Relaxed surfaces of Sc2Mg3Sn3 (P63/mcm)

Miller indices refer to the conventional cell with roughly a = 8.2 Å, c = 6.4 Å. A slab's termination, or an adsorbate's site, needn't be the most stable one. Unless it was free, the lattice is the bulk crystal's, which may come from another functional.

A (10-12) slab with H added as an adsorbate (1 H, 18 Mg, 12 Sc and 18 Sn atoms), relaxed in r2SCAN with the first 26 atoms held:
49
Lattice="8.275 0 0 0 15.7381 0 0 0 23.0632" pbc="T T F"
Sn 6.658 4.725 6.278
Sn 5.755 12.594 6.278
Sc 0.014 7.053 6.918
Sc 4.123 14.922 6.918
Sn 3.187 1.953 7.109
Sn 0.95 9.822 7.109
Mg 0.906 3.686 7.179
Mg 3.231 11.555 7.179
Mg 6.235 2.213 7.698
Mg 6.178 10.082 7.698
Sc 4.158 4.665 7.802
Sc 8.255 12.534 7.802
Sn 5.72 7.278 8.327
Sn 6.692 15.147 8.327
Mg 1.028 0.668 8.514
Mg 3.11 8.537 8.514
Sn 1.705 5.928 9.004
Sn 2.432 13.797 9.004
Mg 7.261 5.035 9.478
Mg 5.152 12.904 9.478
Sc 4.202 0.515 9.817
Sc 8.211 8.384 9.817
Mg 2.14 3.357 10.282
Sn 5.104 3.357 10.282
Mg 1.997 11.226 10.282
Sn 7.309 11.226 10.282
Sc 4.197 6.212 10.726
Sc 8.194 14.05 10.792
Mg 7.257 1.714 11.105
Mg 5.159 9.516 11.062
Sn 1.666 0.741 11.29
Sn 2.427 8.655 11.557
Mg 1.002 6.035 12.066
Mg 3.201 13.933 12.094
Sn 6.678 7.292 12.271
Sn 5.837 15.252 12.366
Sc 0.026 9.965 12.761
Sc 3.894 1.875 12.922
Mg 6.171 4.413 12.872
Mg 6.166 12.356 12.868
Sn 3.164 4.719 13.372
Mg 3.27 10.898 13.354
Sn 0.994 12.673 13.445
Mg 0.926 2.923 13.481
Sc 4.081 7.487 13.63
Sc 0.49 15.594 13.72
H 2.049 1.284 14.133
Sn 6.593 1.811 14.282
Sn 5.791 9.778 14.264

A (10-12) slab with H added as an adsorbate (1 H, 18 Mg, 12 Sc and 18 Sn atoms), relaxed in r2SCAN with the first 26 atoms held:
49
Lattice="8.275 0 0 0 15.7381 0 0 0 23.0632" pbc="T T F"
Sn 6.658 4.725 6.278
Sn 5.755 12.594 6.278
Sc 0.014 7.053 6.918
Sc 4.123 14.922 6.918
Sn 3.187 1.953 7.109
Sn 0.95 9.822 7.109
Mg 0.906 3.686 7.179
Mg 3.231 11.555 7.179
Mg 6.235 2.213 7.698
Mg 6.178 10.082 7.698
Sc 4.158 4.665 7.802
Sc 8.255 12.534 7.802
Sn 5.72 7.278 8.327
Sn 6.692 15.147 8.327
Mg 1.028 0.668 8.514
Mg 3.11 8.537 8.514
Sn 1.705 5.928 9.004
Sn 2.432 13.797 9.004
Mg 7.261 5.035 9.478
Mg 5.152 12.904 9.478
Sc 4.202 0.515 9.817
Sc 8.211 8.384 9.817
Mg 2.14 3.357 10.282
Sn 5.104 3.357 10.282
Mg 1.997 11.226 10.282
Sn 7.309 11.226 10.282
Sc 4.198 6.195 10.744
Sc 8.209 14.068 10.763
Mg 5.21 9.428 10.998
Mg 7.268 1.671 11.05
Sn 1.707 0.783 11.55
Sn 2.465 8.678 11.534
Mg 1.025 6.056 12.06
Mg 3.14 13.92 12.126
Sn 6.685 7.321 12.302
Sn 5.765 15.236 12.268
H 4.246 12.302 12.526
Sc 4.122 2.053 12.752
Sc 0.049 9.965 12.756
Mg 6.215 4.488 12.873
Mg 6.201 12.334 12.879
Mg 0.872 3.016 13.355
Mg 3.301 10.859 13.393
Sn 3.16 4.745 13.455
Sn 0.942 12.633 13.506
Sc 4.058 7.509 13.658
Sc 0.062 15.383 13.661
Sn 6.622 1.937 14.287
Sn 5.887 9.65 14.323

A (10-12) slab with H added as an adsorbate (1 H, 18 Mg, 12 Sc and 18 Sn atoms), relaxed in r2SCAN with the first 26 atoms held:
49
Lattice="8.275 0 0 0 15.7381 0 0 0 23.0632" pbc="T T F"
Sn 6.658 4.725 6.278
Sn 5.755 12.594 6.278
Sc 0.014 7.053 6.918
Sc 4.123 14.922 6.918
Sn 3.187 1.953 7.109
Sn 0.95 9.822 7.109
Mg 0.906 3.686 7.179
Mg 3.231 11.555 7.179
Mg 6.235 2.213 7.698
Mg 6.178 10.082 7.698
Sc 4.158 4.665 7.802
Sc 8.255 12.534 7.802
Sn 5.72 7.278 8.327
Sn 6.692 15.147 8.327
Mg 1.028 0.668 8.514
Mg 3.11 8.537 8.514
Sn 1.705 5.928 9.004
Sn 2.432 13.797 9.004
Mg 7.261 5.035 9.478
Mg 5.152 12.904 9.478
Sc 4.202 0.515 9.817
Sc 8.211 8.384 9.817
Mg 2.14 3.357 10.282
Sn 5.104 3.357 10.282
Mg 1.997 11.226 10.282
Sn 7.309 11.226 10.282
Sc 8.205 14.093 10.741
Sc 4.193 6.194 10.757
Mg 5.155 9.419 10.783
Mg 7.265 1.705 11.124
Sn 1.708 0.806 11.582
Sn 2.476 8.696 11.629
Mg 1.104 6.06 12.051
Sn 6.766 7.22 12.139
Mg 3.078 13.93 12.066
Sn 5.698 15.182 12.226
Sc 4.187 2.073 12.784
Sc 8.166 9.881 12.802
Mg 6.254 4.5 12.866
Mg 6.155 12.398 12.854
Mg 0.962 3.061 13.429
Sn 0.891 12.618 13.426
Sn 3.256 4.819 13.507
Mg 3.177 10.916 13.462
Sc 4.331 7.62 13.645
Sc 8.252 15.411 13.645
Sn 6.696 2.037 14.307
Sn 5.679 10.084 14.561
H 5.789 10.98 16.045

A (10-12) slab with N added as an adsorbate (18 Mg, 1 N, 12 Sc and 18 Sn atoms), relaxed in r2SCAN with the first 26 atoms held:
49
Lattice="8.275 0 0 0 15.7381 0 0 0 23.0632" pbc="T T F"
Sn 6.658 4.725 6.278
Sn 5.755 12.594 6.278
Sc 0.014 7.053 6.918
Sc 4.123 14.922 6.918
Sn 3.187 1.953 7.109
Sn 0.95 9.822 7.109
Mg 0.906 3.686 7.179
Mg 3.231 11.555 7.179
Mg 6.235 2.213 7.698
Mg 6.178 10.082 7.698
Sc 4.158 4.665 7.802
Sc 8.255 12.534 7.802
Sn 5.72 7.278 8.327
Sn 6.692 15.147 8.327
Mg 1.028 0.668 8.514
Mg 3.11 8.537 8.514
Sn 1.705 5.928 9.004
Sn 2.432 13.797 9.004
Mg 7.261 5.035 9.478
Mg 5.152 12.904 9.478
Sc 4.202 0.515 9.817
Sc 8.211 8.384 9.817
Mg 2.14 3.357 10.282
Sn 5.104 3.357 10.282
Mg 1.997 11.226 10.282
Sn 7.309 11.226 10.282
Sc 4.21 6.206 10.731
Sc 8.215 14.064 10.827
Mg 7.251 1.695 11.073
Mg 5.191 9.506 11.092
Sn 1.686 0.678 11.329
Sn 2.454 8.661 11.539
Mg 1.031 6.069 12.063
Mg 3.222 13.892 12.103
Sn 6.695 7.255 12.283
Sn 5.836 15.235 12.355
Sc 0.044 9.943 12.755
Mg 6.117 4.374 12.893
Mg 6.215 12.358 12.898
Sc 3.839 1.846 12.992
Sn 3.146 4.754 13.387
Mg 3.301 10.873 13.373
Sn 1.031 12.613 13.46
N 2.031 1.12 13.583
Mg 0.937 2.9 13.569
Sc 4.098 7.497 13.633
Sc 0.546 15.574 13.849
Sn 6.568 1.761 14.308
Sn 5.824 9.768 14.289

A (10-12) slab (18 Mg, 12 Sc and 18 Sn atoms), relaxed in r2SCAN with the first 26 atoms held:
48
Lattice="8.275 0 0 0 15.7381 0 0 0 23.0632" pbc="T T F"
Sn 6.658 4.725 6.278
Sn 5.755 12.594 6.278
Sc 0.014 7.053 6.918
Sc 4.123 14.922 6.918
Sn 3.187 1.953 7.109
Sn 0.95 9.822 7.109
Mg 0.906 3.686 7.179
Mg 3.231 11.555 7.179
Mg 6.235 2.213 7.698
Mg 6.178 10.082 7.698
Sc 4.158 4.665 7.802
Sc 8.255 12.534 7.802
Sn 5.72 7.278 8.327
Sn 6.692 15.147 8.327
Mg 1.028 0.668 8.514
Mg 3.11 8.537 8.514
Sn 1.705 5.928 9.004
Sn 2.432 13.797 9.004
Mg 7.261 5.035 9.478
Mg 5.152 12.904 9.478
Sc 4.202 0.515 9.817
Sc 8.211 8.384 9.817
Mg 2.14 3.357 10.282
Sn 5.104 3.357 10.282
Mg 1.997 11.226 10.282
Sn 7.309 11.226 10.282
Sc 4.2 6.201 10.746
Sc 8.214 14.07 10.745
Mg 7.26 1.676 11.085
Mg 5.154 9.541 11.082
Sn 1.707 0.789 11.567
Sn 2.432 8.657 11.565
Mg 1.026 6.044 12.054
Mg 3.11 13.914 12.051
Sn 6.692 7.308 12.237
Sn 5.721 15.173 12.229
Sc 4.162 2.049 12.764
Sc 8.256 9.921 12.765
Mg 6.24 4.501 12.856
Mg 6.175 12.371 12.863
Mg 0.908 3.03 13.379
Mg 3.23 10.899 13.385
Sn 3.193 4.759 13.455
Sn 0.946 12.633 13.456
Sc 4.124 7.53 13.645
Sc 0.007 15.402 13.644
Sn 6.663 2.002 14.292
Sn 5.755 9.858 14.287
